Relaxed surfaces of CsAs2Th2P (P-3m1)

Miller indices refer to the conventional cell with roughly a = 4.3 Å, c = 12.0 Å. A slab's termination, or an adsorbate's site, needn't be the most stable one. Unless it was free, the lattice is the bulk crystal's, which may come from another functional.

A (0001) slab (2 As, 1 Cs, 1 P and 2 Th atoms), relaxed in r2SCAN with the first 3 atoms held:
6
Lattice="4.3416 0 0 -2.1708 3.7599 0 0 0 25.5536" pbc="T T F"
P 0 0 11.413
Th 0 2.507 13.186
As 2.171 1.253 14.635
As 0 2.507 8.249
Th 2.171 1.253 9.575
Cs 0 0 17.055
